Relaxed structures: amorphous SiO2/HfO2 with an oxide layer of 50% Ta and 50% Tm

Each slab has the added oxide between SiO2 below and HfO2 above. Learned potentials melted, quenched and relaxed it. DFT then relaxed only its middle, for up to 12 steps.

A slab (Hf24O112Si24Ta4Tm4), relaxed in r2SCAN:
168
Lattice="10.5 0 0 0 10.5 0 0 0 29" pbc="T T F"
O 9.397 2.346 5.035
O 8.346 4.826 5.042
O 0.727 4.237 5.068
Si 9.644 3.925 5.436
O 1.41 1.772 5.504
O 10.32 10.194 5.525
O 6.551 6.678 5.648
O 3.377 3.662 5.712
Si 10.37 1.303 5.821
Si 1.814 3.294 5.915
O 2.364 9.515 6.029
Si 7.235 5.285 6.158
O 6.019 4.172 6.303
O 4.699 8.564 6.253
Si 0.819 9.331 6.48
O 4.219 6.012 6.573
Si 5.361 7.169 6.64
Si 4.443 4.417 6.696
O 0.429 7.787 6.809
O 9.6 4.135 7.023
Si 3.451 9.07 7.158
O 9.992 1.498 7.402
O 1.483 3.366 7.513
O 7.773 5.666 7.668
O 2.749 7.837 7.995
O 0.869 9.965 7.98
Si 0.24 4.218 8.142
O 4.112 3.984 8.22
Si 1.226 7.245 8.157
O 5.928 7.349 8.168
O 4.053 10.207 8.161
O 0.948 5.666 8.253
Si 10.428 0.563 8.655
Si 7.166 6.548 8.893
O 8.455 7.466 9.311
O 9.02 10.47 9.283
Si 4.925 0.04 9.478
O 9.993 3.864 9.472
O 0.53 7.859 9.5
O 4.852 1.645 9.568
Si 4.058 3.094 9.618
O 6.501 10.015 9.595
O 0.603 1.249 9.954
O 2.496 2.873 9.96
O 6.568 5.943 10.226
Si 9.708 7.463 10.328
Si 7.917 10.177 10.397
O 4.158 9.633 10.609
O 4.669 3.975 10.77
Si 1.478 2.176 11.019
Si 9.964 4.404 10.981
Tm 4.668 5.962 11.149
O 10.052 6.05 11.078
O 9.073 8.771 11.306
O 8.43 4.13 11.401
O 0.559 3.44 11.681
O 7.618 0.417 11.759
O 2.893 6.778 12.001
O 0.883 8.506 12.077
Si 4.525 9.387 12.149
O 2.233 1.418 12.198
O 5.522 8.08 12.27
Si 10.096 9.326 12.615
O 10.134 0.407 12.708
O 5.075 0.265 12.759
O 6.739 2.68 12.907
Ta 7.341 4.449 12.856
Si 2.147 7.868 12.865
O 5.393 5.105 13.009
O 7.515 6.544 13.146
O 3.226 9.135 13.11
Ta 6.834 0.831 13.601
Si 6.572 7.788 13.572
Tm 3.321 1.118 13.98
O 7.028 9.293 13.963
O 8.681 4.127 14.082
O 9.886 8.928 14.176
O 3.096 3.124 14.423
O 1.739 7.523 14.394
Si 5.194 5.442 14.586
O 5.558 7.081 14.735
Tm 10.17 0.732 14.792
O 5.57 1.454 14.904
O 8.095 1.454 14.946
O 3.696 5.482 15.132
O 9.754 6.227 15.218
O 0.398 3.735 15.267
O 6.169 4.419 15.343
O 1.729 0.702 15.428
Si 9.542 4.658 15.351
Ta 2.245 4.137 15.68
Hf 0.18 7.869 15.833
Tm 3.425 7.61 15.881
O 4.484 9.465 16.176
Hf 6.71 2.629 16.305
O 1.692 5.904 16.53
O 9.98 9.855 16.517
O 8.691 4.33 16.686
O 1.816 8.655 16.824
O 2.674 3.391 17.3
O 7.105 10.181 17.259
Hf 1.592 0.079 17.403
O 5.243 1.816 17.421
Ta 5.259 10.331 17.589
O 3.917 6.607 17.69
O 0.115 1.6 17.818
O 7.941 1.954 17.774
O 10.11 7.161 17.812
Hf 8.981 0.191 18.101
O 7.15 6.649 18.086
O 6.394 3.928 18.188
O 3.34 0.522 18.27
Hf 8.933 5.532 18.353
Hf 2.196 5.592 18.485
Hf 5.378 5.614 18.51
O 0.447 4.557 18.701
O 0.524 9.857 18.985
O 5.474 9.217 19.106
Hf 3.684 2.398 19.201
O 3.771 4.471 19.254
O 8.608 9.216 19.416
Hf 0.022 2.758 19.506
Hf 7.228 2.656 19.552
Hf 6.996 8.053 19.625
Hf 10.485 8.101 19.625
O 8.715 4.016 19.674
O 1.63 6.858 19.895
O 8.904 1.427 20.004
O 5.409 1.735 20.027
O 1.861 2.032 19.963
O 5.574 6.593 20.138
O 8.866 6.76 20.083
O 0.098 2.762 21.706
O 3.604 2.758 21.704
O 7.104 2.76 21.704
O 0.096 8.014 21.718
O 3.603 8.01 21.716
O 7.105 8.012 21.717
O 0.105 0.234 21.904
O 3.605 0.231 21.901
O 7.106 0.232 21.904
O 0.106 5.487 21.912
O 3.606 5.485 21.907
O 7.107 5.485 21.909
Hf 1.855 1.347 22.187
Hf 5.357 1.347 22.187
Hf 8.855 1.35 22.19
Hf 1.856 6.6 22.201
Hf 5.358 6.598 22.201
Hf 8.855 6.603 22.204
Hf 0.106 4.011 23.293
Hf 3.606 4.009 23.29
Hf 7.107 4.009 23.292
Hf 0.104 9.266 23.3
Hf 3.606 9.265 23.296
Hf 7.106 9.264 23.299
O 1.855 2.717 23.658
O 5.356 2.716 23.659
O 8.854 2.717 23.664
O 1.859 5.157 23.724
O 5.356 5.156 23.723
O 8.857 5.158 23.725
O 1.853 7.97 23.671
O 5.355 7.97 23.673
O 8.853 7.971 23.679
O 1.857 10.412 23.718
O 5.354 10.412 23.719
O 8.856 10.414 23.721

A slab (Hf24O112Si24Ta4Tm4), relaxed in r2SCAN:
168
Lattice="10.5 0 0 0 10.5 0 0 0 30" pbc="T T F"
O 9.19 0.723 5.499
O 6.332 1.3 5.479
O 3.861 0.31 5.642
O 1.359 10.039 5.725
O 3.289 8.157 5.906
O 3.444 5.372 6.058
Si 7.74 1.018 6.253
Si 4.929 1.329 6.332
Si 2.856 9.693 6.288
Si 10.483 0.13 6.37
O 4.402 2.863 6.412
Si 3.821 6.833 6.685
O 5.456 6.79 6.702
Si 3.469 4.04 7.008
O 7.414 4.981 6.972
O 7.447 10.14 7.035
O 1.947 3.514 7.058
O 8.003 7.577 7.068
O 0.426 1.409 7.241
O 7.867 2.301 7.24
O 9.841 3.925 7.206
O 9.927 9.384 7.244
Si 6.879 6.454 7.396
Si 0.567 2.962 7.632
Si 8.284 3.799 7.667
Si 8.409 9.022 7.673
O 5.157 0.792 7.866
O 3.045 9.826 7.918
O 3.082 6.84 8.163
O 3.98 4.497 8.513
O 5.314 8.679 8.686
Si 4.472 10.071 8.692
O 6.716 6.516 9.016
O 0.556 2.949 9.25
O 8.104 3.951 9.259
Si 3.399 5.796 9.333
O 8.279 9.181 9.265
O 9.62 0.756 9.536
Si 5.72 7.495 9.827
O 3.985 0.177 10.146
O 2.105 5.504 10.214
Si 0.083 1.802 10.262
O 4.451 6.578 10.254
Si 8.591 10.295 10.344
Si 8.886 4.022 10.729
O 1.399 1.058 10.805
O 10.133 5.057 10.772
O 7.316 0.497 10.956
Si 2.901 0.673 11.244
O 6.321 7.967 11.239
O 9.563 2.606 11.268
Si 1.092 5.261 11.43
O 9.503 9.602 11.512
O 7.926 4.493 11.94
O 3.435 1.963 12.085
O 2.708 9.889 12.226
O 5.958 2.892 12.298
O 1.728 4.021 12.29
O 0.936 6.539 12.416
O 5.655 5.696 12.539
Si 6.494 4.314 12.718
Tm 6.921 1.156 12.857
Si 9.068 9.436 13.041
Si 2.816 3.099 13.066
Ta 6.37 7.444 13.12
O 7.512 9.074 13.201
O 4.592 8.402 13.583
Si 3.189 9.222 13.574
O 9.046 0.466 13.725
O 7.914 6.62 13.703
Si 0.721 7.327 13.801
O 10.198 8.569 13.754
O 3.873 3.962 13.945
O 2.189 8.003 14.141
O 2.001 2.259 14.219
O 5.906 0.246 14.447
O 6.684 4.272 14.391
O 10.03 3.51 14.804
O 3.253 10.186 14.857
Tm 8.64 5.102 15.033
O 0.174 6.361 14.98
O 5.646 6.693 15.087
Ta 4.845 4.99 15.282
Si 8.943 0.619 15.385
O 7.828 1.798 15.645
Ta 0.861 2.583 15.642
Tm 3.937 7.922 15.843
O 10.407 0.955 15.929
O 3.308 5.896 15.973
O 8.175 9.872 16.033
Ta 6.428 0.452 16.186
O 4.944 1.593 16.526
Hf 3.381 0.388 16.739
O 1.468 4.049 16.776
O 5.205 9.408 16.812
O 5.425 4.392 16.938
Tm 0.747 6.011 16.987
O 2.332 9.002 16.968
O 2.02 1.725 17.148
O 9.255 5.028 17.141
O 6.726 0.383 18.326
O 0.53 7.543 18.542
O 7.038 7.886 18.628
O 0.052 2.407 18.672
O 3.871 2.425 18.741
Hf 1.997 3.321 18.68
O 3.929 7.703 18.691
O 7.285 3.041 18.782
Hf 9.147 3.888 18.839
O 3.698 10.308 18.792
Hf 5.36 3.8 18.853
Hf 2.125 8.796 18.917
Hf 5.622 9.228 18.903
O 3.389 4.841 19.214
O 0.651 4.909 19.199
O 5.802 5.434 19.94
O 8.793 5.463 20.001
O 1.474 10.309 20.032
O 8.879 0.165 20.142
Hf 7.266 1.307 20.111
Hf 3.984 6.455 20.235
Hf 7.323 6.855 20.225
Hf 0.028 1.158 20.3
Hf 3.876 1.194 20.311
Hf 0.082 6.589 20.252
O 5.595 0.055 20.535
O 2.022 2.447 20.63
O 2.069 7.461 20.65
O 5.447 2.606 20.693
O 9.001 2.688 20.739
O 9.067 7.832 20.78
O 5.499 7.877 20.756
O 0.262 1.397 22.373
O 3.758 1.397 22.374
O 7.261 1.397 22.374
O 0.262 6.647 22.377
O 3.759 6.646 22.378
O 7.258 6.649 22.378
O 0.259 3.918 22.566
O 3.76 3.919 22.57
O 7.26 3.919 22.568
O 0.259 9.168 22.568
O 3.763 9.171 22.567
O 7.259 9.168 22.571
Hf 2.009 2.801 22.858
Hf 5.509 2.802 22.858
Hf 9.009 2.801 22.858
Hf 5.508 8.05 22.864
Hf 2.01 8.051 22.861
Hf 9.009 8.051 22.862
Hf 0.26 0.136 23.954
Hf 3.761 0.136 23.956
Hf 7.26 0.134 23.957
Hf 0.26 5.384 23.956
Hf 3.759 5.385 23.959
Hf 7.26 5.385 23.957
O 2.008 1.425 24.331
O 5.511 1.419 24.326
O 9.009 1.421 24.327
O 2.009 6.675 24.334
O 5.507 6.67 24.333
O 9.01 6.672 24.331
O 2.007 4.233 24.385
O 5.511 4.23 24.387
O 9.01 4.231 24.385
O 2.011 9.485 24.384
O 5.509 9.479 24.392
O 9.01 9.481 24.389

A slab (Hf24O112Si24Ta4Tm4), relaxed in r2SCAN:
168
Lattice="10.5 0 0 0 10.5 0 0 0 29" pbc="T T F"
O 3.067 4.83 5.01
O 5.625 4.54 5.13
O 4.667 7.1 5.078
O 2.52 8.545 5.205
O 5.421 1.825 5.391
O 1.335 2.779 5.42
Si 4.436 5.567 5.524
O 0.04 7.7 5.54
O 4.965 9.688 5.523
O 0.708 10.421 5.463
O 9.241 5.176 5.651
Si 4.02 8.399 5.814
O 3.071 0.876 5.911
O 7.597 3.036 5.889
Si 1.106 8.886 5.923
Si 1.522 1.25 6.025
Si 5.995 3.208 5.995
Si 2.011 4.146 6.052
Si 4.64 0.647 6.157
Si 10.241 6.297 6.318
O 1.077 5.396 6.506
Si 8.636 4.002 6.62
O 4.352 5.691 7.145
O 9.753 3.099 7.361
O 2.792 3.655 7.405
O 3.855 8.33 7.444
O 5.402 3.393 7.519
O 1.316 8.785 7.549
O 1.115 1.322 7.57
O 5.012 0.699 7.741
O 9.558 6.74 7.737
O 7.817 4.798 7.776
Si 4.153 4.334 8.004
Si 10.461 2.067 8.379
Si 2.661 8.774 8.467
Si 8.626 5.834 8.706
O 9.112 1.229 8.851
Si 4.907 0.326 9.296
O 3.519 9.893 9.34
O 7.773 6.972 9.424
O 6.509 0.02 9.554
O 4.261 4.704 9.576
O 2.24 7.657 9.579
O 8.832 9.386 9.553
O 0.551 2.862 9.656
Si 8.133 0.336 9.813
O 9.307 4.875 9.792
Si 8.72 7.978 10.246
O 1.255 5.29 10.375
O 4.531 1.413 10.459
Si 0.058 4.156 10.537
O 10.205 7.437 10.499
Si 1.233 6.894 10.569
Si 5.004 4.963 11.004
O 5.958 6.259 11.069
O 8.253 0.732 11.352
O 5.727 3.556 11.405
O 7.878 8.096 11.666
Si 4.883 2.217 11.81
O 10.184 3.809 12.037
O 1.706 7.2 12.095
O 3.966 5.294 12.219
Si 6.606 7.146 12.267
O 3.522 2.774 12.567
O 5.707 1.275 12.869
O 5.669 8.26 12.94
Tm 8.37 9.891 12.908
O 10.416 9.679 13.044
Si 3.334 4.239 13.264
O 7.34 6.198 13.328
O 1.815 4.867 13.477
Si 1.301 6.471 13.458
O 2.863 10.299 13.498
O 10.235 6.229 13.746
Ta 1.138 0.122 14.028
O 0.795 1.891 13.962
Tm 10.375 3.799 14.114
Tm 4.381 9.156 14.322
Si 6.362 1.442 14.37
O 7.777 0.598 14.572
O 1.978 7.329 14.637
O 6.597 2.926 14.797
O 3.927 4.221 14.759
Hf 8.541 6.529 14.836
O 8.178 8.562 14.871
O 5.524 0.307 15.28
O 8.831 4.66 15.403
O 1.003 10.122 15.88
O 6.645 6.13 16.092
Hf 7.211 9.687 16.131
O 1.343 4.021 16.225
O 5.64 8.443 16.158
O 3.198 9.04 16.183
O 9.716 2.23 16.353
O 10.133 7.32 16.415
O 2.59 1.856 16.547
Tm 7.119 4.037 16.503
Hf 3.476 3.852 16.635
Hf 1.703 7.541 16.614
O 3.441 6.373 16.672
O 5.1 2.644 16.939
Ta 2.527 0.041 17.125
Ta 5.21 6.855 17.146
Ta 0.618 2.627 17.323
O 7.474 0.369 17.854
O 5.11 4.965 17.853
O 7.927 8.412 17.955
O 4.288 0.13 18.145
O 8.19 5.509 18.128
O 1.093 0.866 18.313
O 1 6.365 18.292
Hf 9.467 7.012 18.262
O 1.888 8.939 18.28
Hf 5.84 1.629 18.387
O 7.381 2.983 18.544
O 2.644 3.858 18.598
O 4.992 7.768 18.848
O 10.359 3.491 18.866
Hf 8.133 9.79 19.475
Hf 1.169 4.915 19.617
O 9.867 8.535 19.581
Hf 8.101 4.383 19.717
O 4.917 2.58 19.798
Hf 4.492 4.454 19.754
Hf 4.459 9.45 19.775
Hf 0.862 9.924 19.771
O 6.207 10.444 20.124
O 9.638 0.456 20.212
O 9.75 5.654 20.234
O 6.338 5.271 20.273
O 2.773 10.422 20.338
O 2.904 5.653 20.354
O 1.02 4.303 21.905
O 4.517 4.301 21.907
O 8.017 4.302 21.905
O 1.019 9.553 21.904
O 4.517 9.551 21.905
O 8.019 9.552 21.902
O 1.02 1.58 22.098
O 4.52 1.579 22.099
O 8.019 1.578 22.098
O 1.02 6.829 22.099
O 4.519 6.827 22.102
O 8.02 6.828 22.098
Hf 2.769 0.466 22.389
Hf 6.268 0.466 22.388
Hf 9.77 0.466 22.387
Hf 2.768 5.715 22.391
Hf 6.269 5.715 22.39
Hf 9.77 5.715 22.389
Hf 1.02 3.051 23.488
Hf 4.519 3.05 23.489
Hf 8.019 3.05 23.489
Hf 1.02 8.302 23.489
Hf 4.52 8.301 23.489
Hf 8.02 8.301 23.486
O 2.77 1.904 23.913
O 6.269 1.905 23.913
O 9.769 1.904 23.912
O 2.766 4.346 23.865
O 6.269 4.347 23.864
O 9.769 4.344 23.862
O 2.769 7.154 23.914
O 6.271 7.156 23.912
O 9.769 7.154 23.913
O 2.767 9.596 23.862
O 6.27 9.597 23.861
O 9.768 9.595 23.859

A slab (Hf24O112Si24Ta4Tm4), relaxed in r2SCAN:
168
Lattice="10.5 0 0 0 10.5 0 0 0 29" pbc="T T F"
O 4.816 9.271 5.087
O 5.303 1.534 5.213
O 2.946 6.941 5.31
O 7.318 10.379 5.298
O 1.127 8.597 5.401
O 5.71 4.229 5.514
Si 5.718 0.02 5.66
O 1.994 0.681 5.73
O 5.503 6.865 5.795
Si 4.252 7.87 5.803
O 0.053 6.23 5.877
O 7.854 5.862 6.013
Si 1.434 7.113 5.996
O 9.991 10.393 6.004
Si 5.011 2.874 6.095
O 3.381 3.003 6.061
O 0.699 2.908 6.17
Si 1.025 9.971 6.229
Si 8.499 0.38 6.31
O 8.59 2.023 6.288
Si 6.28 5.552 6.301
Si 2.096 2.129 6.486
Si 9.253 5.872 6.845
Si 9.8 2.844 7.018
O 5.594 0.103 7.284
O 3.852 8.416 7.269
O 9.397 4.352 7.384
O 5.571 2.79 7.64
O 1.685 7.072 7.615
O 1.512 9.627 7.759
O 8.112 10.235 7.753
O 6.005 5.307 7.902
O 2.183 1.842 8.091
O 9.069 6.907 8.108
Si 2.499 8.381 8.151
O 10.091 1.973 8.354
Si 6.66 10.375 8.466
Si 5.738 3.947 8.778
Si 1.032 1.949 9.218
O 6.358 8.964 9.162
O 4.178 4.293 9.269
O 6.469 0.971 9.596
Si 9.237 7.058 9.729
O 2.766 8.185 9.694
O 1.683 3.267 10.015
O 6.389 3.373 10.157
O 1.072 0.767 10.281
O 10.187 8.289 10.261
Si 3.255 3.589 10.386
O 7.772 7.232 10.426
O 9.801 5.685 10.455
Si 6.469 8.168 10.54
Si 5.724 1.927 10.627
O 4.064 2.062 10.567
O 5.11 7.333 10.692
Si 3.65 7.987 11.029
O 3.813 9.523 11.636
Tm 2.434 0.714 11.819
O 3.247 4.237 11.835
Si 10.45 8.667 11.858
O 6.582 9.129 11.864
O 6.053 1.271 12.063
Si 9.829 5.677 12.083
O 3.014 7.113 12.225
O 9.283 9.782 12.208
O 1.268 9.407 12.454
O 10.248 7.176 12.574
O 9.152 2.032 12.732
O 0.191 4.407 12.698
O 8.351 5.436 12.742
Si 6.114 10.327 12.828
O 1.292 2.142 13.118
Si 8.961 0.473 13.255
Si 10.374 2.899 13.405
O 3.967 2.08 13.535
Tm 2.599 3.785 13.71
Tm 3.069 8.559 13.743
O 7.422 0.162 13.814
O 4.934 10.031 13.905
Ta 7.895 5.498 14.566
O 9.657 0.429 14.749
O 1.25 7.953 14.856
O 2.635 10.494 14.933
O 10.298 3.211 14.991
O 6.967 4.014 15
O 6.804 6.913 15.034
Ta 4.137 1.126 15.076
O 3.854 7.485 15.521
O 2.209 4.892 15.61
O 9.357 5.497 15.65
Tm 0.741 9.852 15.782
O 5.91 1.478 15.926
O 3.082 2.456 15.982
Hf 7.859 0.23 16.112
Hf 1.94 6.783 16.29
O 6.389 9.431 16.269
Hf 5.62 7.697 16.383
O 8.403 2.225 16.613
O 9.29 9.305 16.635
Hf 9.754 3.809 16.843
O 4.815 4.135 16.837
Hf 6.545 3.228 16.881
O 2.057 8.678 17.165
Ta 2.984 3.94 17.259
O 7.882 4.669 17.74
O 0.556 6.112 17.668
O 0.965 3.233 17.821
O 3.257 5.86 17.8
O 0.69 0.319 18.049
O 3.81 0.271 18.054
O 7.857 0.153 18.193
O 5.887 6.97 18.211
Hf 9.464 9.39 18.623
Ta 2.447 9.586 18.741
O 6.119 2.498 18.78
O 3.317 3.102 18.955
O 8.653 7.675 19.02
O 9.289 2.678 19.178
Hf 7.594 6.013 19.249
Hf 0.52 1.803 19.439
O 0.749 8.544 19.417
Hf 4.188 6.434 19.545
O 3.611 8.333 19.45
Hf 4.361 1.486 19.563
Hf 0.525 6.546 19.611
Hf 7.667 1.489 19.652
O 9.5 0.32 20.147
O 2.364 0.563 20.125
O 9.407 5.452 20.127
O 5.939 0.408 20.204
O 5.865 5.432 20.17
O 2.315 5.741 20.157
O 0.654 1.564 21.783
O 4.154 1.568 21.777
O 7.649 1.565 21.778
O 0.651 6.814 21.787
O 4.156 6.818 21.784
O 7.651 6.815 21.787
O 0.654 4.287 21.978
O 4.148 4.292 21.979
O 7.65 4.29 21.978
O 0.651 9.539 21.974
O 4.15 9.543 21.982
O 7.652 9.537 21.977
Hf 2.4 0.154 22.264
Hf 5.902 0.152 22.265
Hf 9.401 0.153 22.264
Hf 2.401 5.403 22.271
Hf 5.9 5.405 22.272
Hf 9.403 5.404 22.269
Hf 0.652 2.818 23.365
Hf 4.151 2.815 23.364
Hf 7.649 2.817 23.362
Hf 0.652 8.07 23.366
Hf 4.151 8.068 23.368
Hf 7.652 8.066 23.369
O 2.409 1.522 23.737
O 5.903 1.522 23.736
O 9.394 1.525 23.734
O 2.407 6.775 23.741
O 5.901 6.772 23.746
O 9.403 6.774 23.742
O 2.399 3.962 23.797
O 5.897 3.962 23.793
O 9.403 3.964 23.789
O 2.397 9.215 23.791
O 5.902 9.212 23.79
O 9.402 9.216 23.79

A slab (Hf24O112Si24Ta4Tm4), relaxed in r2SCAN:
168
Lattice="10.5 0 0 0 10.5 0 0 0 30" pbc="T T F"
O 3.835 1.949 5.485
O 5.42 7.312 5.484
O 7.179 9.641 5.646
O 4.566 9.791 5.568
O 4.214 4.76 5.732
O 2.009 0.063 5.919
O 2.869 7.014 6.023
O 0.617 8.298 5.976
O 9.753 10.49 5.977
Si 3.579 0.453 6.128
O 0.619 5.64 6.111
Si 5.799 8.831 6.05
Si 4.319 6.324 6.228
O 7.817 1.751 6.335
Si 3.627 3.347 6.331
Si 8.202 0.136 6.457
O 2.006 3.444 6.509
Si 0.658 9.84 6.473
O 9.778 3.491 6.619
Si 1.352 7.005 6.572
Si 0.667 4.243 6.942
Si 8.435 2.931 7.319
O 5.976 8.555 7.643
O 3.978 0.544 7.706
O 4.425 3.103 7.727
O 7.401 4.099 7.842
O 4.625 6.351 7.83
O 0.725 9.852 8.082
O 8.092 10.269 8.052
O 1.272 7.04 8.205
O 0.771 4.534 8.54
Si 4.677 1.736 8.565
O 8.822 2.155 8.686
Si 5.634 7.336 8.656
O 6.238 1.427 8.889
Si 7.788 0.97 9.1
O 6.863 6.361 9.106
Si 7.229 4.784 9.319
Si 0.937 5.952 9.325
Si 1.031 10.041 9.664
O 3.861 1.873 9.926
O 4.874 8.08 9.914
O 2.443 9.288 9.901
O 8.653 4.466 10
O 10.086 6.503 9.993
O 1.105 1.036 10.383
O 6.155 4.111 10.376
O 10.283 9.399 10.423
O 7.989 0.208 10.521
O 2.076 5.919 10.466
Si 3.727 8.848 10.789
Si 8.927 9.588 11.304
Si 4.117 1.378 11.42
O 0.117 3.252 11.391
Si 9.177 4.036 11.47
Si 9.726 6.869 11.528
O 8.54 7.983 11.496
O 4.251 10.253 11.496
Si 1.079 1.955 11.726
Si 6.338 3.46 11.875
O 3.198 7.839 11.945
O 5.452 2.084 12.005
Si 2.099 6.615 11.953
O 7.942 3.149 12.088
O 2.762 1.961 12.197
O 0.632 7.334 12.222
O 9.306 5.456 12.261
O 9.102 10.128 12.77
O 5.816 4.459 13.041
O 2.389 5.501 13.036
O 0.641 1.536 13.214
Tm 9.688 0.462 14.505
Tm 2.406 1.671 14.586
Si 5.463 4.098 14.6
O 3.954 3.54 14.755
O 6.608 3.035 15.041
Tm 2.399 5.21 15.052
O 3.677 7.158 15.082
O 1.107 0.049 15.305
O 3.771 10.447 15.333
O 9.202 2.372 15.44
O 0.92 6.846 15.418
O 5.665 5.426 15.582
Tm 2.099 8.687 15.607
O 1.424 3.287 15.697
O 7.861 0.247 15.785
Ta 7.401 1.907 16.329
O 5.884 8.529 16.318
Ta 4.818 6.872 16.499
O 9.601 5.024 16.671
Hf 10.27 3.284 16.806
O 8.582 8.019 16.814
Ta 4.853 10.11 16.828
O 5.637 1.341 16.858
Hf 10.187 6.906 16.962
O 3.39 5.643 17.222
O 3.604 8.463 17.303
O 1.002 8.425 17.478
O 8.395 2.594 17.905
O 3.466 0.199 18.178
Hf 7.503 8.361 18.393
O 0.949 2.997 18.587
O 0.686 6.022 18.629
O 5.728 7.027 18.552
O 6.064 9.915 18.552
O 5.981 3.207 18.893
Hf 2.3 8.896 18.889
O 1.07 0.095 19.013
O 3.417 3.378 19.05
Hf 2.559 5.231 18.988
Hf 2.52 1.596 19.21
O 8.726 7.058 19.334
O 8.664 9.711 19.395
O 2.944 7.071 19.571
Hf 7.774 3.105 19.848
O 9.22 4.535 20.207
Hf 10.254 6.526 20.333
O 9.297 1.798 20.425
Ta 4.948 3.399 20.4
Hf 4.852 7.17 20.357
O 3.914 9.086 20.356
Hf 5.447 10.379 20.377
Hf 10.142 10.371 20.355
O 4.1 1.527 20.526
Hf 0.217 3.26 20.471
O 4.136 5.175 20.489
O 0.725 8.445 20.588
O 1.405 1.617 20.941
O 6.606 1.652 20.881
O 6.596 4.536 20.897
O 1.308 4.975 20.874
O 6.405 8.525 20.873
O 0.061 3.243 22.526
O 5.307 3.259 22.524
O 0.065 6.746 22.527
O 5.31 6.749 22.525
O 5.308 10.247 22.517
O 0.058 10.252 22.52
O 2.585 3.253 22.724
O 7.835 3.253 22.719
O 7.84 6.747 22.714
O 2.588 6.75 22.72
O 7.832 10.248 22.724
O 2.585 10.252 22.712
Hf 1.47 1.501 23.006
Hf 6.723 1.501 23.006
Hf 1.472 5.001 23.012
Hf 6.719 5.001 23.009
Hf 1.472 8.501 23.004
Hf 6.721 8.496 23.006
Hf 9.306 3.248 24.108
Hf 4.056 3.252 24.11
Hf 9.305 6.747 24.107
Hf 4.058 6.751 24.11
Hf 9.308 10.248 24.105
Hf 4.056 10.25 24.101
O 0.099 1.496 24.48
O 2.909 1.499 24.532
O 5.348 1.502 24.473
O 8.159 1.501 24.533
O 0.099 4.996 24.482
O 2.908 5.004 24.541
O 5.35 5.004 24.484
O 8.158 5.001 24.536
O 0.1 8.503 24.474
O 2.909 8.505 24.531
O 5.35 8.501 24.477
O 8.159 8.494 24.533
